Relaxed structures: amorphous Fe67B27Co6

A learned potential made each cell by melting and quenching, and DFT then relaxed it at 0 K.

A cell of the glass, with its volume free (B26Co6Fe65), relaxed in r2SCAN:
97
Lattice="9.8958 0 0 0 9.8958 0 0 0 9.8958" pbc="T T T"
B 2.621 4.886 0.153
Fe 8.225 5.362 0.312
Fe 5.582 1.636 0.458
Fe 1.416 1.495 0.631
Fe 9.402 9.369 0.739
Fe 7.736 2.815 0.758
Fe 5.85 8.957 0.846
B 4.242 0.181 0.945
Fe 0.001 3.424 0.875
Fe 0.758 5.614 1.018
B 2.529 9.763 1.031
B 9.332 1.405 1.219
Fe 6.509 6.41 1.433
Fe 1.423 8.01 1.407
B 4.704 7.278 1.48
B 7.664 8.634 1.528
Co 7.467 0.747 1.727
B 6.742 4.417 1.657
Fe 2.211 3.643 1.762
Fe 2.931 6.209 1.828
Fe 8.971 7.165 1.861
Fe 3.433 1.676 2.101
Fe 4.661 4.258 2.101
Co 3.759 8.785 2.399
Fe 8.549 4.769 2.701
Fe 6.366 2.754 2.83
Fe 1.257 0.204 2.892
B 0.632 4.107 2.852
Co 9.263 2.338 2.96
Fe 5.495 0.475 3.106
B 0.362 8.133 3.142
Fe 6.368 8.08 3.146
Co 8.736 9.425 3.2
Fe 1.003 6.177 3.487
B 7.568 1.239 3.737
Fe 4.38 6.613 3.672
B 4.434 2.422 3.794
Fe 6.43 5.281 3.87
Fe 3.08 4.446 4.015
Fe 2.315 8.192 4.148
Fe 8.357 6.917 4.186
Fe 1.702 2.381 4.309
B 4.561 8.654 4.326
Fe 3.415 0.604 4.401
B 5.416 3.648 4.624
Fe 7.715 3.223 4.715
Fe 0.097 4.308 4.81
Fe 9.497 1.141 4.923
B 1.473 0.103 5.131
Fe 6.011 1.545 5.24
Fe 0.082 8.426 5.159
Fe 7.465 9.478 5.152
B 0.028 6.368 5.5
Fe 6.026 7.416 5.613
B 3.871 7.526 5.578
Fe 4.652 5.366 5.825
Fe 2.129 6.278 5.811
Fe 4.064 2.715 5.891
Fe 7.866 5.71 6.165
Fe 4.548 9.565 6.275
B 8.59 3.723 6.385
Fe 2.211 3.949 6.374
Fe 2.426 1.129 6.631
Fe 0.334 2.533 6.793
Fe 6.37 3.748 6.816
Fe 2.279 8.57 6.791
B 6.47 0.218 6.914
Fe 7.874 1.714 6.929
Fe 0.035 0.07 7.038
Fe 0.219 5.046 7.066
Fe 7.779 8.285 7.149
Fe 0.124 7.388 7.467
Fe 4.16 7.103 7.638
Fe 5.23 1.818 7.837
B 3.072 2.556 7.919
Fe 3.966 4.482 7.96
Fe 6.327 6.028 8.117
B 8.419 6.129 8.167
Co 5.581 8.913 8.293
B 1.526 1.564 8.414
Fe 8.467 3.933 8.372
B 9.176 8.933 8.706
B 7.062 2.423 8.755
Fe 1.387 3.751 8.848
Fe 3.472 0.599 8.93
Fe 2.004 6.523 8.878
Fe 7.423 0.311 8.985
Fe 9.405 1.629 8.993
B 0.046 5.609 8.978
Fe 1.36 9.269 8.998
Fe 5.963 4.027 9.524
Co 7.721 7.703 9.522
B 5.587 7.358 9.573
B 0.034 7.397 9.734
Fe 3.569 8.201 9.822
Fe 3.675 3.026 9.863
Fe 4.397 5.8 9.882

A cell of the glass, with its volume free (B28Co6Fe69), relaxed in r2SCAN:
103
Lattice="10.0931 0 0 0 10.0931 0 0 0 10.0931" pbc="T T T"
Fe 1.897 0.651 0.088
B 7.407 9.274 0.142
B 1.589 4.155 0.413
Fe 8.193 5.84 0.388
B 8.753 7.965 0.441
Fe 3.134 8.733 0.482
Fe 1.682 6.192 0.815
Fe 5.862 0.362 0.901
Fe 7.982 1.783 0.869
Fe 3.605 4.676 0.858
Fe 4.828 2.532 1.082
Fe 0.665 8.76 1.059
B 3.723 0.651 1.307
Fe 6.841 7.573 1.34
B 7.76 3.847 1.504
Fe 9.831 4.094 1.503
Fe 5.959 4.965 1.478
Fe 4.382 6.854 1.636
Co 0.209 1.339 1.739
Fe 2.422 2.545 1.672
Fe 8.47 9.349 1.885
Fe 9.841 6.702 2.134
Fe 4.758 9.086 2.405
Fe 2.192 0.132 2.652
Fe 2.276 7.622 2.676
Fe 1.921 4.768 2.76
B 8.815 0.938 2.93
Fe 6.351 3.045 2.879
B 4.245 3.715 2.882
B 0.034 9.77 2.898
Fe 6.837 0.714 3.001
B 0.724 2.99 3.055
Fe 7.846 5.234 3.077
B 7.014 8.746 3.129
Fe 4.504 1.403 3.203
Fe 8.726 2.896 3.432
B 9.93 4.789 3.47
Fe 6.087 6.967 3.543
B 5.771 4.846 3.651
B 4.185 7.585 3.658
Co 3.936 5.627 3.853
Fe 2.582 2.408 4.112
Fe 8.499 7.365 4.052
Fe 0.405 1.27 4.21
Fe 0.905 8.791 4.428
Fe 3.484 9.322 4.451
B 7.067 3.841 4.635
Fe 0.89 6.328 4.562
Fe 8.598 9.73 4.557
B 2.774 7.354 4.674
Fe 5.852 9.383 4.74
B 2.855 4.323 4.795
Co 4.845 3.564 5.049
Fe 0.848 3.823 5.05
Fe 6.609 1.813 5.065
B 2.035 0.44 5.265
Fe 8.811 4.965 5.374
Fe 6.48 5.686 5.477
Fe 4.145 1.106 5.639
Fe 4.694 7.354 5.744
B 1.432 1.968 5.895
Fe 8.965 2.332 5.885
Fe 7.25 7.8 6.127
Fe 2.673 5.89 6.154
Fe 2.302 8.538 6.333
Fe 9.86 7.623 6.409
B 6.076 0.439 6.513
Fe 0.296 0.231 6.585
Fe 2.965 3.411 6.701
Fe 6.997 3.646 6.766
Co 8.086 9.892 6.799
B 7.231 1.616 7.047
Fe 0.447 5.348 7.038
Fe 4.918 5.061 7.183
Fe 4.725 9.284 7.319
Fe 2.576 0.98 7.446
Fe 5.179 2.12 7.521
Co 0.744 2.935 7.517
B 8.969 3.949 7.462
B 5.865 7.103 7.576
B 1.599 7.038 7.651
Fe 7.83 5.78 7.762
B 9.431 8.857 7.911
Fe 3.744 7.232 7.984
Co 8.722 2.013 8.305
B 0.729 1.109 8.479
Fe 1.442 9.103 8.472
Fe 6.752 0.368 8.676
Fe 2.368 5.215 8.674
Fe 7.63 7.981 8.653
Fe 10.024 7.172 9.086
Fe 2.736 2.853 9.204
Fe 4.995 3.77 9.16
Fe 9.972 4.707 9.229
Fe 4.205 0.701 9.266
B 2.071 7.339 9.321
Fe 7.48 3.732 9.45
Fe 5.686 6.067 9.418
Fe 9.287 10.031 9.538
B 6.056 1.993 9.592
Fe 5.371 8.414 9.611
Fe 0.321 2.485 9.921
B 3.593 6.653 9.916

A cell of the glass, with its volume free (B26Co6Fe65), relaxed in r2SCAN:
97
Lattice="9.8965 0 0 0 9.8965 0 0 0 9.8965" pbc="T T T"
Fe 0.485 7.502 0.031
Fe 4.36 6.546 0.298
Fe 7.985 8.939 0.298
Fe 1.993 5.473 0.427
B 6.502 6.595 0.386
Fe 1.76 9.66 0.537
B 9.646 0.498 0.563
Fe 5.923 0.86 0.627
B 4.004 4.581 0.627
Fe 2.379 3.04 0.658
B 7.551 5.172 0.817
Co 9.581 5.187 0.845
Co 9.721 2.7 1.302
Fe 7.029 3.067 1.251
Fe 5.662 8.115 1.592
Fe 8.133 6.993 1.748
Fe 3.711 0.651 1.799
Fe 2.91 7.845 1.81
Fe 4.579 3.023 1.863
Fe 5.696 5.349 1.949
Co 9.776 8.745 2.017
Fe 8.2 0.954 2.06
B 0.505 0.88 2.16
B 1.006 4.251 2.221
Fe 3.053 5.033 2.531
Fe 0.801 6.56 2.545
Fe 2.161 2.438 2.926
B 4.455 6.791 2.873
B 8.097 2.792 2.998
Fe 5.723 1.327 3.105
Fe 8.753 4.838 3.068
Fe 7.174 9.071 3.197
Fe 1.963 9.572 3.226
Fe 6.488 3.893 3.648
Fe 4.556 8.875 3.657
Fe 0.022 2.345 3.758
Fe 6.511 6.661 3.754
B 4.677 5.38 3.95
Fe 2.735 6.936 4.124
Fe 9.583 9.781 4.097
Fe 4.045 3.414 4.192
Fe 8.879 7.251 4.201
Fe 1.092 4.85 4.336
B 0.93 8.016 4.377
Fe 7.631 1.422 4.564
Fe 3.523 1.148 4.687
B 1.389 1.019 4.782
B 7.611 5.464 4.981
B 5.768 2.492 5.061
B 6.176 8.437 5.058
Fe 8.426 3.564 5.245
B 7.8 9.194 5.195
Co 4.784 6.964 5.269
Fe 2.617 8.955 5.5
Fe 5.704 0.488 5.593
Fe 1.787 2.942 5.56
Fe 5.726 4.596 5.739
Fe 3.291 5.054 5.854
Fe 9.327 5.717 6.118
Fe 9.454 1.24 6.158
Co 1.409 6.879 6.198
Fe 9.561 8.522 6.202
Fe 7.186 7.165 6.365
B 1.355 4.817 6.59
Fe 4.271 2.532 6.654
B 3.389 7.187 6.658
B 3.855 0.493 6.774
Fe 1.818 0.98 6.883
Fe 7.065 2.37 6.909
Fe 4.873 8.639 6.91
Fe 7.559 9.798 7.188
Fe 9.802 3.311 7.297
Fe 7.534 4.848 7.299
B 4.143 4.347 7.7
Fe 5.266 6.079 7.684
B 5.755 3.756 7.754
B 9.859 7.344 7.813
Fe 2.145 8.607 7.92
Fe 2.293 3.522 8.069
Fe 2.748 5.914 8.13
B 8.297 8.152 8.059
Fe 5.557 0.83 8.156
Fe 0.368 5.434 8.324
B 3.968 7.558 8.412
Fe 9.862 9.546 8.409
Fe 3.167 1.116 8.804
Fe 6.198 8.136 8.804
B 6.522 2.661 9.023
Fe 8.118 6.405 9.02
Fe 0.717 1.754 9.05
Fe 8.107 1.329 9.187
Fe 4.51 2.878 9.346
Fe 8.408 3.727 9.255
B 0.646 3.777 9.508
Co 5.972 4.683 9.542
B 2.628 7.549 9.662
Fe 4.145 9.095 9.732

A cell of the glass, with its volume free (B28Co6Fe69), relaxed in r2SCAN:
103
Lattice="10.0928 0 0 0 10.0928 0 0 0 10.0928" pbc="T T T"
B 0.76 4.459 0.041
B 5.675 4.311 0.15
B 5.899 2.577 0.342
B 3.981 8.996 0.302
Fe 9.447 5.887 0.52
Fe 2.342 0.13 0.718
Co 6.059 6.379 0.705
Fe 1.433 2.594 0.768
Fe 9.031 3.361 0.809
Fe 9.815 0.892 0.892
Fe 4.95 0.733 0.973
Fe 1.816 7.692 1.028
Fe 2.437 5.083 1.078
Fe 9.546 8.504 1.09
B 4.535 5.301 1.202
Fe 7.559 9.787 1.468
B 3.189 1.774 1.629
Fe 4.491 3.328 1.602
Fe 5.661 8.424 1.598
Fe 7.032 4.486 1.761
Fe 6.814 1.969 2.151
Fe 3.81 7.026 2.33
Fe 7.839 7.053 2.277
B 9.989 2.287 2.411
Fe 0.595 4.26 2.432
B 8.874 5.169 2.44
Fe 3.552 9.476 2.635
B 5.761 0.055 2.89
B 3.949 4.983 2.855
Fe 0.08 6.857 2.879
Fe 0.785 9.247 2.883
Fe 1.665 1.265 2.96
B 8.853 8.695 3.029
Fe 4.402 1.581 3.301
Fe 5.739 6.237 3.317
B 2.168 7.897 3.274
Fe 8.898 0.702 3.379
Fe 2.711 3.414 3.402
Fe 8.408 3.248 3.571
B 5.157 8.285 3.591
Fe 2.2 5.882 3.728
Fe 5.573 3.7 3.751
Co 7.038 8.925 3.902
Fe 7.857 5.491 4.227
Co 6.721 1.347 4.44
B 2.347 9.528 4.389
Co 0.447 2.589 4.462
Fe 0.092 5.261 4.664
Fe 3.641 7.751 4.883
Fe 4.788 9.948 4.932
Fe 8.847 7.769 5.034
Fe 0.454 0.186 5.061
Fe 4.005 5.274 5.116
Co 1.181 7.8 5.115
B 4.928 2.122 5.195
B 6.104 5.238 5.194
Fe 2.791 1.571 5.293
B 8.682 1.885 5.318
Fe 6.046 7.331 5.497
Fe 6.677 3.308 5.824
Fe 1.781 3.965 5.908
B 2.156 6.138 6.032
Fe 8.075 10.078 5.956
Fe 9.14 3.776 6.129
Fe 7.752 5.77 6.641
Fe 2.619 9.605 6.579
Fe 0.383 1.732 6.892
Fe 3.957 3.07 6.876
Fe 10.068 6.295 6.852
Fe 5.633 1.243 6.978
Fe 5.491 8.985 6.999
B 3.162 5.003 7.134
Fe 5.423 5.074 7.095
B 1.701 7.511 7.129
Fe 0.236 9.065 7.098
Fe 3.762 7.012 7.276
B 2.546 1.678 7.426
Fe 7.977 8.157 7.449
Fe 8.157 1.971 7.491
B 7.558 3.957 7.585
B 7.188 0.098 7.831
Fe 5.99 6.987 8.386
Fe 5.977 3.166 8.477
Fe 1.737 3.458 8.49
Fe 9.529 4.37 8.459
B 8.579 6.388 8.47
Fe 3.866 0.294 8.587
B 4.416 8.427 8.657
Fe 1.8 5.899 8.771
Fe 2.342 8.505 8.839
Fe 1.339 0.915 8.863
Fe 0.077 7.559 8.934
Fe 8.924 9.895 8.97
B 5.532 1.34 9.142
B 9.662 2.033 9.07
Fe 4.047 4.804 9.079
Co 7.293 5.071 9.222
Fe 6.157 9.36 9.399
Fe 3.64 2.366 9.599
Fe 7.534 1.503 9.812
B 0.727 9.322 9.844
Fe 7.781 7.683 9.931
Fe 3.948 6.956 9.963
